Relaxed surfaces of Ba4Au3Ge20 (Pm-3n)

Miller indices refer to the conventional cell with roughly a = 11.0 Å. A slab's termination, or an adsorbate's site, needn't be the most stable one. Unless it was free, the lattice is the bulk crystal's, which may come from another functional.

A (111) slab (12 Au, 16 Ba and 80 Ge atoms), relaxed in RPBE with the first 63 atoms held:
108
Lattice="15.6776 0 0 7.8388 13.5772 0 0 0 29.2282" pbc="T T F"
Ge 17.184 7.126 10.937
Ge 13.257 8.71 10.937
Ge 16.592 11.319 10.937
Ge 7.839 4.526 11.1
Ba 0 0 11.414
Ge 15.678 9.051 11.728
Ge 6.924 2.259 11.891
Ge 10.26 4.867 11.891
Ge 6.333 6.452 11.891
Ge 2.869 1.656 12.585
Ge 12.808 1.656 12.585
Ge 16.592 3.323 12.644
Ge 7.839 10.264 12.585
Ge 10.26 11.123 12.644
Ge 20.181 12.708 12.644
Ba 13.718 5.657 13.014
Au 17.637 5.657 13.014
Au 11.758 9.051 13.014
Ba 19.597 9.051 13.014
Ba 13.718 12.446 13.014
Au 17.637 12.446 13.014
Ge 8.754 1.202 13.384
Ge 4.97 2.869 13.443
Ge 10.708 2.869 13.443
Ge 4.503 5.395 13.384
Ge 10.26 6.98 13.384
Ge 7.839 7.839 13.443
Ge 14.763 2.267 14.137
Ge 22.01 11.651 14.137
Ge 10.26 13.236 14.137
Ge 15.678 9.051 14.3
Ba 7.839 4.526 14.614
Ge 0 0 14.928
Ge 16.592 6.784 15.091
Ge 13.257 9.393 15.091
Ge 17.184 10.977 15.091
Ge 7.839 1.213 15.785
Ge 5.418 2.072 15.844
Ge 11.174 3.656 15.844
Ge 4.97 6.182 15.785
Ge 10.708 6.182 15.785
Ge 6.924 7.849 15.844
Au 3.919 0 16.214
Ba 11.758 0 16.214
Ba 1.96 3.394 16.214
Au 13.718 3.394 16.214
Au 5.879 10.183 16.214
Ba 9.798 10.183 16.214
Ge 14.763 5.728 16.585
Ge 12.808 7.395 16.643
Ge 18.547 7.395 16.643
Ge 19.013 9.921 16.585
Ge 13.257 11.505 16.585
Ge 15.678 12.364 16.643
Ge 9.345 2.6 17.338
Ge 5.418 4.184 17.338
Ge 8.754 6.793 17.338
Ge 0 0 17.501
Ba 15.678 9.051 17.814
Ge 7.839 4.526 18.128
Ge 2.421 0.341 18.291
Ge 14.172 1.926 18.291
Ge 6.924 11.31 18.291
Ge 0 0 8.198
Ba 15.678 9.051 8.325
Ge 13.161 0.341 8.504
Ge 1.553 2.009 8.504
Ge 8.802 11.227 8.504
Ge 13.14 6.763 9.22
Ge 18.929 7.998 9.22
Ge 14.964 12.394 9.22
Ge 15.385 5.782 9.674
Ge 18.655 10.433 9.674
Ge 12.992 10.939 9.674
Au 5.848 0.843 10.085
Ge 3.275 0.905 10.116
Ge 13.256 2.383 10.116
Au 12.023 4.643 10.085
Au 5.645 8.091 10.085
Ge 6.986 10.289 10.116
Ba 9.989 0.967 10.179
Ge 15.668 3.261 10.17
Ba 3.682 4.443 10.179
Ba 9.845 8.167 10.179
Ge 20.697 11.938 10.17
Ge 10.668 11.955 10.17
Ge 15.702 5.779 19.039
Ge 12.831 10.667 19.039
Ge 18.5 10.709 19.039
Ba 5.755 0.864 19.099
Au 10.026 0.954 19.144
Au 3.652 4.418 19.144
Ba 12.052 4.552 19.099
Ge 18.106 6.681 19.112
Ge 12.41 8.133 19.112
Ba 5.71 8.161 19.099
Au 9.838 8.205 19.144
Ge 16.516 12.34 19.112
Ge 15.977 3.254 19.488
Ge 10.507 11.691 19.488
Ge 20.549 12.209 19.488
Ge 12.438 1.033 19.988
Ge 2.515 2.289 19.988
Ge 8.563 10.255 19.988
Ge 14.144 7.034 20.713
Ge 18.192 8.732 20.713
Ge 14.697 11.388 20.713
Ge 15.678 9.051 21.029

A (111) slab (12 Au, 16 Ba and 80 Ge atoms), relaxed in RPBE with the first 82 atoms held:
108
Lattice="15.6776 0 0 7.8388 13.5772 0 0 0 29.2282" pbc="T T F"
Ge 0 0 6.948
Ba 15.678 9.051 7.075
Ge 13.161 0.341 7.254
Ge 1.553 2.009 7.254
Ge 8.802 11.227 7.254
Ge 13.14 6.763 7.97
Ge 18.929 7.998 7.97
Ge 14.964 12.394 7.97
Ge 15.385 5.782 8.424
Ge 18.655 10.433 8.424
Ge 12.992 10.939 8.424
Au 5.848 0.843 8.835
Au 12.023 4.643 8.835
Au 5.645 8.091 8.835
Ge 3.275 0.905 8.866
Ba 9.989 0.967 8.929
Ge 13.256 2.383 8.866
Ge 15.668 3.261 8.92
Ba 3.682 4.443 8.929
Ba 9.845 8.167 8.929
Ge 6.986 10.289 8.866
Ge 20.697 11.938 8.92
Ge 10.668 11.955 8.92
Ge 17.184 7.126 9.687
Ge 13.257 8.71 9.687
Ge 16.592 11.319 9.687
Ge 7.839 4.526 9.85
Ba 0 0 10.164
Ge 15.678 9.051 10.478
Ge 6.924 2.259 10.641
Ge 10.26 4.867 10.641
Ge 6.333 6.452 10.641
Ge 2.869 1.656 11.335
Ge 12.808 1.656 11.335
Ge 7.839 10.264 11.335
Ge 16.592 3.323 11.394
Ge 10.26 11.123 11.394
Ge 20.181 12.708 11.394
Ba 13.718 5.657 11.764
Au 17.637 5.657 11.764
Au 11.758 9.051 11.764
Ba 19.597 9.051 11.764
Ba 13.718 12.446 11.764
Au 17.637 12.446 11.764
Ge 8.754 1.202 12.134
Ge 4.503 5.395 12.134
Ge 10.26 6.98 12.134
Ge 4.97 2.869 12.193
Ge 10.708 2.869 12.193
Ge 7.839 7.839 12.193
Ge 14.763 2.267 12.887
Ge 22.01 11.651 12.887
Ge 10.26 13.236 12.887
Ge 15.678 9.051 13.05
Ba 7.839 4.526 13.364
Ge 0 0 13.678
Ge 16.592 6.784 13.841
Ge 13.257 9.393 13.841
Ge 17.184 10.977 13.841
Ge 7.839 1.213 14.535
Ge 4.97 6.182 14.535
Ge 10.708 6.182 14.535
Ge 5.418 2.072 14.594
Ge 11.174 3.656 14.594
Ge 6.924 7.849 14.594
Au 3.919 0 14.964
Ba 11.758 0 14.964
Ba 1.96 3.394 14.964
Au 13.718 3.394 14.964
Au 5.879 10.183 14.964
Ba 9.798 10.183 14.964
Ge 14.763 5.728 15.335
Ge 19.013 9.921 15.335
Ge 13.257 11.505 15.335
Ge 12.808 7.395 15.393
Ge 18.547 7.395 15.393
Ge 15.678 12.364 15.393
Ge 9.345 2.6 16.088
Ge 5.418 4.184 16.088
Ge 8.754 6.793 16.088
Ge 0 0 16.251
Ba 15.678 9.051 16.564
Ge 2.353 0.34 17.04
Ge 14.207 1.868 17.04
Ge 6.956 11.369 17.04
Ge 7.839 4.526 17.086
Ge 15.703 5.783 17.786
Ge 12.834 10.664 17.786
Ge 18.496 10.708 17.786
Ba 5.699 0.869 17.854
Au 10.035 0.941 17.877
Au 3.636 4.416 17.877
Ba 12.076 4.501 17.854
Ge 18.109 6.688 17.862
Ge 12.415 8.128 17.862
Ba 5.741 8.207 17.854
Au 9.845 8.22 17.877
Ge 16.509 12.338 17.862
Ge 15.967 3.254 18.244
Ge 10.512 11.699 18.244
Ge 20.554 12.201 18.244
Ge 12.447 1.025 18.73
Ge 2.503 2.285 18.73
Ge 8.566 10.266 18.73
Ge 14.145 7.03 19.465
Ge 18.194 8.735 19.465
Ge 14.693 11.389 19.465
Ge 15.678 9.051 19.779

A (111) slab with CO added as an adsorbate (12 Au, 16 Ba, 1 C, 80 Ge and 1 O atoms), relaxed in RPBE with the first 81 atoms held:
110
Lattice="15.6776 0 0 7.8388 13.5772 0 0 0 29.2282" pbc="T T F"
Ge 15.678 9.051 6.949
Ge 14.144 7.034 7.265
Ge 18.192 8.732 7.265
Ge 14.697 11.388 7.265
Ge 12.438 1.033 7.99
Ge 2.515 2.289 7.99
Ge 8.563 10.255 7.99
Ge 15.977 3.254 8.49
Ge 10.507 11.691 8.49
Ge 20.549 12.209 8.49
Au 10.026 0.954 8.834
Au 3.652 4.418 8.834
Au 9.838 8.205 8.834
Ba 5.755 0.864 8.879
Ba 12.052 4.552 8.879
Ge 15.702 5.779 8.939
Ge 18.106 6.681 8.866
Ge 12.41 8.133 8.866
Ba 5.71 8.161 8.879
Ge 12.831 10.667 8.939
Ge 18.5 10.709 8.939
Ge 16.516 12.34 8.866
Ge 2.421 0.341 9.687
Ge 14.172 1.926 9.687
Ge 6.924 11.31 9.687
Ge 7.839 4.526 9.85
Ba 15.678 9.051 10.164
Ge 0 0 10.478
Ge 9.345 2.6 10.641
Ge 5.418 4.184 10.641
Ge 8.754 6.793 10.641
Ge 12.808 7.395 11.335
Ge 18.547 7.395 11.335
Ge 15.678 12.364 11.335
Ge 14.763 5.728 11.394
Ge 19.013 9.921 11.394
Ge 13.257 11.505 11.394
Au 3.919 0 11.764
Ba 11.758 0 11.764
Ba 1.96 3.394 11.764
Au 13.718 3.394 11.764
Au 5.879 10.183 11.764
Ba 9.798 10.183 11.764
Ge 5.418 2.072 12.134
Ge 11.174 3.656 12.134
Ge 6.924 7.849 12.134
Ge 7.839 1.213 12.193
Ge 4.97 6.182 12.193
Ge 10.708 6.182 12.193
Ge 16.592 6.784 12.887
Ge 13.257 9.393 12.887
Ge 17.184 10.977 12.887
Ge 0 0 13.05
Ba 7.839 4.526 13.364
Ge 15.678 9.051 13.678
Ge 14.763 2.267 13.841
Ge 22.01 11.651 13.841
Ge 10.26 13.236 13.841
Ge 4.97 2.869 14.535
Ge 10.708 2.869 14.535
Ge 7.839 7.839 14.535
Ge 8.754 1.202 14.594
Ge 4.503 5.395 14.594
Ge 10.26 6.98 14.594
Ba 13.718 5.657 14.964
Au 17.637 5.657 14.964
Au 11.758 9.051 14.964
Ba 19.597 9.051 14.964
Ba 13.718 12.446 14.964
Au 17.637 12.446 14.964
Ge 16.592 3.323 15.335
Ge 10.26 11.123 15.335
Ge 20.181 12.708 15.335
Ge 2.869 1.656 15.393
Ge 12.808 1.656 15.393
Ge 7.839 10.264 15.393
Ge 6.924 2.259 16.088
Ge 10.26 4.867 16.088
Ge 6.333 6.452 16.088
Ge 15.678 9.051 16.251
Ba 0 0 16.564
Ge 7.838 4.526 17.043
Ge 17.107 7.134 17.072
Ge 13.302 8.77 17.065
Ge 16.603 11.257 17.064
Ba 9.974 0.934 17.807
Ge 15.652 3.268 17.813
Ba 3.676 4.461 17.796
Ba 9.867 8.173 17.804
Ge 20.698 11.926 17.806
Ge 10.671 11.963 17.809
Au 5.829 0.832 17.872
Ge 3.26 0.917 17.865
Ge 13.248 2.366 17.864
Au 12.04 4.635 17.876
Au 5.633 8.096 17.883
Ge 6.992 10.284 17.862
Ge 18.662 10.414 18.336
Ge 15.353 5.785 18.385
Ge 13.001 10.978 18.35
Ge 13.093 6.794 18.725
Ge 18.913 7.973 18.741
Ge 14.993 12.413 18.746
Ge 13.151 0.325 19.479
Ge 1.539 2.016 19.478
Ge 8.807 11.228 19.474
Ba 15.66 9.025 19.744
Ge 23.511 13.575 19.779
C 16.789 6.763 21.441
O 17.23 5.884 22.028

A (111) slab with CO added as an adsorbate (12 Au, 16 Ba, 1 C, 80 Ge and 1 O atoms), relaxed in RPBE with the first 82 atoms held:
110
Lattice="15.6776 0 0 7.8388 13.5772 0 0 0 29.2282" pbc="T T F"
Ge 0 0 6.948
Ba 15.678 9.051 7.075
Ge 13.161 0.341 7.254
Ge 1.553 2.009 7.254
Ge 8.802 11.227 7.254
Ge 13.14 6.763 7.97
Ge 18.929 7.998 7.97
Ge 14.964 12.394 7.97
Ge 15.385 5.782 8.424
Ge 18.655 10.433 8.424
Ge 12.992 10.939 8.424
Au 5.848 0.843 8.835
Au 12.023 4.643 8.835
Au 5.645 8.091 8.835
Ge 3.275 0.905 8.866
Ba 9.989 0.967 8.929
Ge 13.256 2.383 8.866
Ge 15.668 3.261 8.92
Ba 3.682 4.443 8.929
Ba 9.845 8.167 8.929
Ge 6.986 10.289 8.866
Ge 20.697 11.938 8.92
Ge 10.668 11.955 8.92
Ge 17.184 7.126 9.687
Ge 13.257 8.71 9.687
Ge 16.592 11.319 9.687
Ge 7.839 4.526 9.85
Ba 0 0 10.164
Ge 15.678 9.051 10.478
Ge 6.924 2.259 10.641
Ge 10.26 4.867 10.641
Ge 6.333 6.452 10.641
Ge 2.869 1.656 11.335
Ge 12.808 1.656 11.335
Ge 7.839 10.264 11.335
Ge 16.592 3.323 11.394
Ge 10.26 11.123 11.394
Ge 20.181 12.708 11.394
Ba 13.718 5.657 11.764
Au 17.637 5.657 11.764
Au 11.758 9.051 11.764
Ba 19.597 9.051 11.764
Ba 13.718 12.446 11.764
Au 17.637 12.446 11.764
Ge 8.754 1.202 12.134
Ge 4.503 5.395 12.134
Ge 10.26 6.98 12.134
Ge 4.97 2.869 12.193
Ge 10.708 2.869 12.193
Ge 7.839 7.839 12.193
Ge 14.763 2.267 12.887
Ge 22.01 11.651 12.887
Ge 10.26 13.236 12.887
Ge 15.678 9.051 13.05
Ba 7.839 4.526 13.364
Ge 0 0 13.678
Ge 16.592 6.784 13.841
Ge 13.257 9.393 13.841
Ge 17.184 10.977 13.841
Ge 7.839 1.213 14.535
Ge 4.97 6.182 14.535
Ge 10.708 6.182 14.535
Ge 5.418 2.072 14.594
Ge 11.174 3.656 14.594
Ge 6.924 7.849 14.594
Au 3.919 0 14.964
Ba 11.758 0 14.964
Ba 1.96 3.394 14.964
Au 13.718 3.394 14.964
Au 5.879 10.183 14.964
Ba 9.798 10.183 14.964
Ge 14.763 5.728 15.335
Ge 19.013 9.921 15.335
Ge 13.257 11.505 15.335
Ge 12.808 7.395 15.393
Ge 18.547 7.395 15.393
Ge 15.678 12.364 15.393
Ge 9.345 2.6 16.088
Ge 5.418 4.184 16.088
Ge 8.754 6.793 16.088
Ge 0 0 16.251
Ba 15.678 9.051 16.564
Ge 2.353 0.345 17.041
Ge 14.207 1.867 17.041
Ge 6.958 11.365 17.04
Ge 7.839 4.526 17.076
Ge 15.699 5.781 17.787
Ge 12.835 10.668 17.786
Ge 18.5 10.712 17.782
Ba 5.701 0.862 17.854
Au 10.03 0.941 17.877
Au 3.638 4.418 17.877
Ba 12.078 4.508 17.853
Ge 18.103 6.686 17.86
Ge 12.419 8.13 17.863
Ba 5.734 8.173 17.91
Au 9.852 8.215 17.875
Ge 16.509 12.338 17.863
Ge 15.968 3.255 18.245
Ge 10.518 11.704 18.245
Ge 20.557 12.2 18.245
Ge 12.444 1.025 18.723
Ge 2.504 2.289 18.728
Ge 8.577 10.267 18.72
Ge 14.14 7.026 19.468
Ge 18.18 8.739 19.453
Ge 14.692 11.393 19.467
Ge 15.665 9.052 19.787
C 5.572 7.432 20.985
O 5.454 7.204 22.096

A (111) slab with CO2H added as an adsorbate (12 Au, 16 Ba, 1 C, 80 Ge, 1 H and 2 O atoms), relaxed in RPBE with the first 81 atoms held:
112
Lattice="15.6776 0 0 7.8388 13.5772 0 0 0 29.2282" pbc="T T F"
Ge 15.678 9.051 6.949
Ge 14.144 7.034 7.265
Ge 18.192 8.732 7.265
Ge 14.697 11.388 7.265
Ge 12.438 1.033 7.99
Ge 2.515 2.289 7.99
Ge 8.563 10.255 7.99
Ge 15.977 3.254 8.49
Ge 10.507 11.691 8.49
Ge 20.549 12.209 8.49
Au 10.026 0.954 8.834
Au 3.652 4.418 8.834
Au 9.838 8.205 8.834
Ba 5.755 0.864 8.879
Ba 12.052 4.552 8.879
Ge 15.702 5.779 8.939
Ge 18.106 6.681 8.866
Ge 12.41 8.133 8.866
Ba 5.71 8.161 8.879
Ge 12.831 10.667 8.939
Ge 18.5 10.709 8.939
Ge 16.516 12.34 8.866
Ge 2.421 0.341 9.687
Ge 14.172 1.926 9.687
Ge 6.924 11.31 9.687
Ge 7.839 4.526 9.85
Ba 15.678 9.051 10.164
Ge 0 0 10.478
Ge 9.345 2.6 10.641
Ge 5.418 4.184 10.641
Ge 8.754 6.793 10.641
Ge 12.808 7.395 11.335
Ge 18.547 7.395 11.335
Ge 15.678 12.364 11.335
Ge 14.763 5.728 11.394
Ge 19.013 9.921 11.394
Ge 13.257 11.505 11.394
Au 3.919 0 11.764
Ba 11.758 0 11.764
Ba 1.96 3.394 11.764
Au 13.718 3.394 11.764
Au 5.879 10.183 11.764
Ba 9.798 10.183 11.764
Ge 5.418 2.072 12.134
Ge 11.174 3.656 12.134
Ge 6.924 7.849 12.134
Ge 7.839 1.213 12.193
Ge 4.97 6.182 12.193
Ge 10.708 6.182 12.193
Ge 16.592 6.784 12.887
Ge 13.257 9.393 12.887
Ge 17.184 10.977 12.887
Ge 0 0 13.05
Ba 7.839 4.526 13.364
Ge 15.678 9.051 13.678
Ge 14.763 2.267 13.841
Ge 22.01 11.651 13.841
Ge 10.26 13.236 13.841
Ge 4.97 2.869 14.535
Ge 10.708 2.869 14.535
Ge 7.839 7.839 14.535
Ge 8.754 1.202 14.594
Ge 4.503 5.395 14.594
Ge 10.26 6.98 14.594
Ba 13.718 5.657 14.964
Au 17.637 5.657 14.964
Au 11.758 9.051 14.964
Ba 19.597 9.051 14.964
Ba 13.718 12.446 14.964
Au 17.637 12.446 14.964
Ge 16.592 3.323 15.335
Ge 10.26 11.123 15.335
Ge 20.181 12.708 15.335
Ge 2.869 1.656 15.393
Ge 12.808 1.656 15.393
Ge 7.839 10.264 15.393
Ge 6.924 2.259 16.088
Ge 10.26 4.867 16.088
Ge 6.333 6.452 16.088
Ge 15.678 9.051 16.251
Ba 0 0 16.564
Ge 7.841 4.525 17.041
Ge 13.313 8.698 17.046
Ge 16.583 11.262 17.048
Ge 17.143 7.133 17.122
Ba 9.964 0.891 17.816
Ge 15.629 3.249 17.765
Ba 3.761 4.476 17.782
Ba 9.951 8.154 17.837
Ge 20.693 11.948 17.802
Ge 10.646 11.965 17.8
Ge 3.276 0.916 17.858
Au 5.843 0.868 17.894
Ge 13.191 2.431 17.851
Au 12.045 4.768 17.919
Au 5.684 8.103 17.882
Ge 6.992 10.302 17.864
Ge 18.656 10.448 18.321
Ge 12.953 10.923 18.278
Ge 15.466 5.724 18.537
Ge 18.954 8.027 18.715
Ge 14.915 12.377 18.689
Ge 13.147 6.86 18.866
Ge 1.499 1.955 19.401
Ge 13.129 0.363 19.455
Ge 8.8 11.226 19.477
Ba 15.655 9.129 19.84
Ge 23.468 13.553 19.791
C 16.139 5.824 20.538
H 16.751 3.984 20.607
O 16.705 4.794 21.189
O 16.029 6.891 21.168

A (111) slab with CO2H added as an adsorbate (12 Au, 16 Ba, 1 C, 80 Ge, 1 H and 2 O atoms), relaxed in RPBE with the first 81 atoms held:
112
Lattice="15.6776 0 0 7.8388 13.5772 0 0 0 29.2282" pbc="T T F"
Ge 15.678 9.051 6.949
Ge 14.144 7.034 7.265
Ge 18.192 8.732 7.265
Ge 14.697 11.388 7.265
Ge 12.438 1.033 7.99
Ge 2.515 2.289 7.99
Ge 8.563 10.255 7.99
Ge 15.977 3.254 8.49
Ge 10.507 11.691 8.49
Ge 20.549 12.209 8.49
Au 10.026 0.954 8.834
Au 3.652 4.418 8.834
Au 9.838 8.205 8.834
Ba 5.755 0.864 8.879
Ba 12.052 4.552 8.879
Ge 15.702 5.779 8.939
Ge 18.106 6.681 8.866
Ge 12.41 8.133 8.866
Ba 5.71 8.161 8.879
Ge 12.831 10.667 8.939
Ge 18.5 10.709 8.939
Ge 16.516 12.34 8.866
Ge 2.421 0.341 9.687
Ge 14.172 1.926 9.687
Ge 6.924 11.31 9.687
Ge 7.839 4.526 9.85
Ba 15.678 9.051 10.164
Ge 0 0 10.478
Ge 9.345 2.6 10.641
Ge 5.418 4.184 10.641
Ge 8.754 6.793 10.641
Ge 12.808 7.395 11.335
Ge 18.547 7.395 11.335
Ge 15.678 12.364 11.335
Ge 14.763 5.728 11.394
Ge 19.013 9.921 11.394
Ge 13.257 11.505 11.394
Au 3.919 0 11.764
Ba 11.758 0 11.764
Ba 1.96 3.394 11.764
Au 13.718 3.394 11.764
Au 5.879 10.183 11.764
Ba 9.798 10.183 11.764
Ge 5.418 2.072 12.134
Ge 11.174 3.656 12.134
Ge 6.924 7.849 12.134
Ge 7.839 1.213 12.193
Ge 4.97 6.182 12.193
Ge 10.708 6.182 12.193
Ge 16.592 6.784 12.887
Ge 13.257 9.393 12.887
Ge 17.184 10.977 12.887
Ge 0 0 13.05
Ba 7.839 4.526 13.364
Ge 15.678 9.051 13.678
Ge 14.763 2.267 13.841
Ge 22.01 11.651 13.841
Ge 10.26 13.236 13.841
Ge 4.97 2.869 14.535
Ge 10.708 2.869 14.535
Ge 7.839 7.839 14.535
Ge 8.754 1.202 14.594
Ge 4.503 5.395 14.594
Ge 10.26 6.98 14.594
Ba 13.718 5.657 14.964
Au 17.637 5.657 14.964
Au 11.758 9.051 14.964
Ba 19.597 9.051 14.964
Ba 13.718 12.446 14.964
Au 17.637 12.446 14.964
Ge 16.592 3.323 15.335
Ge 10.26 11.123 15.335
Ge 20.181 12.708 15.335
Ge 2.869 1.656 15.393
Ge 12.808 1.656 15.393
Ge 7.839 10.264 15.393
Ge 6.924 2.259 16.088
Ge 10.26 4.867 16.088
Ge 6.333 6.452 16.088
Ge 15.678 9.051 16.251
Ba 0 0 16.564
Ge 7.841 4.527 17.012
Ge 16.549 11.283 17.04
Ge 17.171 7.174 17.077
Ge 13.317 8.675 17.054
Ba 9.984 0.881 17.809
Ge 15.674 3.243 17.808
Ba 9.959 8.148 17.83
Ge 10.64 11.946 17.804
Ge 20.695 11.974 17.805
Ge 3.245 0.897 17.865
Au 5.807 0.877 17.884
Ge 13.21 2.474 17.852
Ba 3.56 4.466 17.871
Au 12.052 4.822 17.917
Au 5.715 8.103 17.886
Ge 6.989 10.313 17.865
Ge 18.631 10.514 18.309
Ge 12.952 10.912 18.261
Ge 15.519 5.754 18.499
Ge 18.972 8.11 18.663
Ge 14.895 12.389 18.686
Ge 13.203 6.855 18.923
Ge 13.133 0.389 19.454
Ge 1.507 1.935 19.472
Ge 8.794 11.208 19.486
Ba 15.633 9.124 19.815
Ge 23.465 13.538 19.776
C 16.515 5.989 20.317
O 17.644 5.217 20.501
O 16.243 6.842 21.179
H 18.046 5.509 21.351

A (111) slab (12 Au, 16 Ba and 80 Ge atoms), relaxed in RPBE with the first 81 atoms held:
108
Lattice="15.6776 0 0 7.8388 13.5772 0 0 0 29.2282" pbc="T T F"
Ge 15.678 9.051 6.949
Ge 14.144 7.034 7.265
Ge 18.192 8.732 7.265
Ge 14.697 11.388 7.265
Ge 12.438 1.033 7.99
Ge 2.515 2.289 7.99
Ge 8.563 10.255 7.99
Ge 15.977 3.254 8.49
Ge 10.507 11.691 8.49
Ge 20.549 12.209 8.49
Au 10.026 0.954 8.834
Au 3.652 4.418 8.834
Au 9.838 8.205 8.834
Ba 5.755 0.864 8.879
Ba 12.052 4.552 8.879
Ge 15.702 5.779 8.939
Ge 18.106 6.681 8.866
Ge 12.41 8.133 8.866
Ba 5.71 8.161 8.879
Ge 12.831 10.667 8.939
Ge 18.5 10.709 8.939
Ge 16.516 12.34 8.866
Ge 2.421 0.341 9.687
Ge 14.172 1.926 9.687
Ge 6.924 11.31 9.687
Ge 7.839 4.526 9.85
Ba 15.678 9.051 10.164
Ge 0 0 10.478
Ge 9.345 2.6 10.641
Ge 5.418 4.184 10.641
Ge 8.754 6.793 10.641
Ge 12.808 7.395 11.335
Ge 18.547 7.395 11.335
Ge 15.678 12.364 11.335
Ge 14.763 5.728 11.394
Ge 19.013 9.921 11.394
Ge 13.257 11.505 11.394
Au 3.919 0 11.764
Ba 11.758 0 11.764
Ba 1.96 3.394 11.764
Au 13.718 3.394 11.764
Au 5.879 10.183 11.764
Ba 9.798 10.183 11.764
Ge 5.418 2.072 12.134
Ge 11.174 3.656 12.134
Ge 6.924 7.849 12.134
Ge 7.839 1.213 12.193
Ge 4.97 6.182 12.193
Ge 10.708 6.182 12.193
Ge 16.592 6.784 12.887
Ge 13.257 9.393 12.887
Ge 17.184 10.977 12.887
Ge 0 0 13.05
Ba 7.839 4.526 13.364
Ge 15.678 9.051 13.678
Ge 14.763 2.267 13.841
Ge 22.01 11.651 13.841
Ge 10.26 13.236 13.841
Ge 4.97 2.869 14.535
Ge 10.708 2.869 14.535
Ge 7.839 7.839 14.535
Ge 8.754 1.202 14.594
Ge 4.503 5.395 14.594
Ge 10.26 6.98 14.594
Ba 13.718 5.657 14.964
Au 17.637 5.657 14.964
Au 11.758 9.051 14.964
Ba 19.597 9.051 14.964
Ba 13.718 12.446 14.964
Au 17.637 12.446 14.964
Ge 16.592 3.323 15.335
Ge 10.26 11.123 15.335
Ge 20.181 12.708 15.335
Ge 2.869 1.656 15.393
Ge 12.808 1.656 15.393
Ge 7.839 10.264 15.393
Ge 6.924 2.259 16.088
Ge 10.26 4.867 16.088
Ge 6.333 6.452 16.088
Ge 15.678 9.051 16.251
Ba 0 0 16.564
Ge 7.841 4.524 17.041
Ge 17.115 7.141 17.068
Ge 13.301 8.767 17.063
Ge 16.6 11.261 17.067
Ba 9.972 0.952 17.796
Ge 15.648 3.263 17.806
Ba 3.662 4.47 17.797
Ba 9.873 8.165 17.797
Ge 20.699 11.92 17.808
Ge 10.676 11.965 17.811
Au 5.832 0.829 17.871
Ge 3.263 0.919 17.866
Ge 13.244 2.376 17.856
Au 12.068 4.668 17.859
Au 5.622 8.105 17.873
Ge 6.995 10.283 17.866
Ge 15.338 5.782 18.345
Ge 18.663 10.407 18.343
Ge 13.003 10.968 18.355
Ge 13.107 6.811 18.768
Ge 18.911 7.97 18.764
Ge 14.992 12.409 18.757
Ge 13.15 0.328 19.473
Ge 1.538 2.021 19.479
Ge 8.809 11.235 19.477
Ba 15.667 9.049 19.702
Ge 15.671 0.001 19.781

A (100) slab (6 Au, 8 Ba and 40 Ge atoms), relaxed in r2SCAN+rVV10 with the first 21 atoms held:
54
Lattice="10.7893 0 0 0 10.7893 0 0 0 25.3279" pbc="T T F"
Au 5.395 0 10.597
Ba 0 5.395 10.597
Ge 0 1.261 11.23
Ge 0 9.528 11.23
Ge 3.417 3.417 11.317
Ge 7.372 3.417 11.317
Ge 3.417 7.372 11.317
Ge 7.372 7.372 11.317
Ge 5.395 2.065 12.033
Ge 5.395 8.724 12.033
Ba 2.697 0 13.295
Ba 8.092 0 13.295
Au 0 2.697 13.295
Ge 2.065 4.133 13.295
Ge 8.724 4.133 13.295
Ba 5.395 5.395 13.295
Ge 2.065 6.656 13.295
Ge 8.724 6.656 13.295
Au 0 8.092 13.295
Ge 5.395 2.065 14.556
Ge 5.395 8.724 14.556
Ba 0 0 7.838
Ge 1.205 3.308 7.854
Ge 9.584 3.308 7.854
Ge 1.205 7.482 7.854
Ge 9.584 7.482 7.854
Au 2.547 5.395 8.024
Au 8.242 5.395 8.024
Ba 5.395 2.591 8.415
Ba 5.395 8.198 8.415
Ge 3.299 0 9.141
Ge 7.49 0 9.141
Ge 1.946 1.974 9.862
Ge 8.843 1.974 9.862
Ge 4.122 5.395 9.938
Ge 6.667 5.395 9.938
Ge 1.946 8.815 9.862
Ge 8.843 8.815 9.862
Ge 3.421 3.458 15.297
Ge 7.369 3.458 15.297
Ge 3.421 7.331 15.297
Ge 7.369 7.331 15.297
Ge 0 1.259 15.404
Ge 0 9.53 15.404
Au 5.395 0 15.901
Ba 0 5.395 15.878
Ge 1.913 2.076 16.74
Ge 8.876 2.076 16.74
Ge 4.123 5.395 16.722
Ge 6.666 5.395 16.722
Ge 1.913 8.714 16.74
Ge 8.876 8.714 16.74
Ge 3.147 0 16.817
Ge 7.642 0 16.817
